Relaxed structures from a DFT study of these cases:
- BCl3 adsorbed on dried amorphous SiO2, with strained, exposed Si and 1.4 free OH per nm²
- the reaction BCl3 → BCl2* + Cl* (opening one of the surface's Si-O bonds) on dried amorphous SiO2, with strained, exposed Si and 1.4 free OH per nm²
- the reaction BCl3 → BCl2* + Cl* on dried amorphous SiO2, with strained, exposed Si and 1.4 free OH per nm²

They can include metastable forms and reference structures, such as a clean host or a free molecule. Learned potentials proposed many of the starting structures, and made any amorphous part.

A slab (H8O58Si29), relaxed in r2SCAN+rVV10 with the first 34 atoms held:
95
Lattice="12.0481 0 0 -0.1842 12.0409 0 0 0 27.5" pbc="T T F"
H 6.495 8.504 6
H 1.397 2.37 6.221
H 5.891 4.253 6.189
H 11.44 11.547 6.236
O 0.269 11.59 6.618
O 0.771 2.226 6.933
O 8.161 3.645 7.092
H 10.634 4.226 7.212
Si 6.606 3.958 7.436
Si 6.571 8.685 7.449
Si 0.771 0.764 7.654
O 7.192 10.182 7.744
H 2.94 4.14 7.884
Si 9.444 3.98 8.027
O 5.941 2.668 8.148
O 7.549 7.546 8.092
O 5.076 8.57 8.086
O 2.237 0.405 8.21
O 6.488 5.182 8.481
O 9.145 0.083 8.704
O 11.695 0.874 8.784
O 9.067 5.368 8.81
O 3.884 10.753 8.875
O 9.703 2.679 8.951
Si 7.654 6.183 8.968
Si 7.948 10.878 9
Si 3.326 0.06 9.346
Si 10.2 1.178 9.301
Si 4.285 9.267 9.312
O 8.806 9.659 9.647
O 2.968 8.441 9.835
O 6.863 11.426 10.101
O 5.329 9.28 10.562
O 2.308 11.819 10.685
Si 2.976 4.293 9.355
O 3.061 5.885 9.524
Si 5.341 2.507 9.635
O 4.484 1.143 9.653
O 4.333 3.699 10.005
O 1.745 3.638 10.208
O 7.399 6.4 10.554
Si 2.863 7.042 10.605
O 6.59 2.651 10.651
O 10.467 1.076 10.869
O 1.406 6.805 11.281
Si 9.111 9.525 11.277
O 9.172 3.245 11.543
O 4.095 7.121 11.667
O 10.528 10.162 11.728
Si 7.072 11.623 11.681
O 8.114 0.94 11.85
Si 7.736 2.518 11.758
Si 1.37 3.318 11.767
O 9.018 7.994 11.784
Si 10.457 2.295 11.924
O 11.812 3.156 11.883
Si 7.74 7.01 12.015
Si 5.052 8.418 11.954
O 7.958 10.339 12.083
Si 2.032 0.29 12.164
O 2.093 1.93 12.232
O 6.455 7.869 12.513
O 0.318 11.902 12.501
O 5.796 11.922 12.646
O 1.787 4.627 12.678
Si 1.209 6.165 12.76
O 4.311 9.386 13.007
Si 11.339 10.751 13.012
O 8.066 5.893 13.146
O 7.227 2.968 13.198
O 10.211 1.582 13.332
O 2.828 11.636 13.257
O 11.748 6.114 13.354
O 0.221 9.54 13.562
O 1.95 7.291 13.7
Si 3.616 10.434 14.022
O 10.265 11.321 14.15
Si 9.339 0.514 14.233
Si 6.268 0.074 14.28
O 7.701 11.71 14.314
Si 1.207 8.574 14.418
Si 7.548 2.64 14.757
Si 8.279 5.684 14.753
O 2.475 9.555 14.869
O 4.858 11.169 14.866
O 6.264 1.57 14.992
Si 11.421 6.332 14.955
O 9.821 6.109 15.122
O 8.827 1.734 15.252
O 7.855 4.165 15.284
O 0.11 7.771 15.382
O 7.28 6.734 15.476
O 0.037 5.17 15.873
H 0.918 5.325 16.215
H 7.332 6.84 16.426
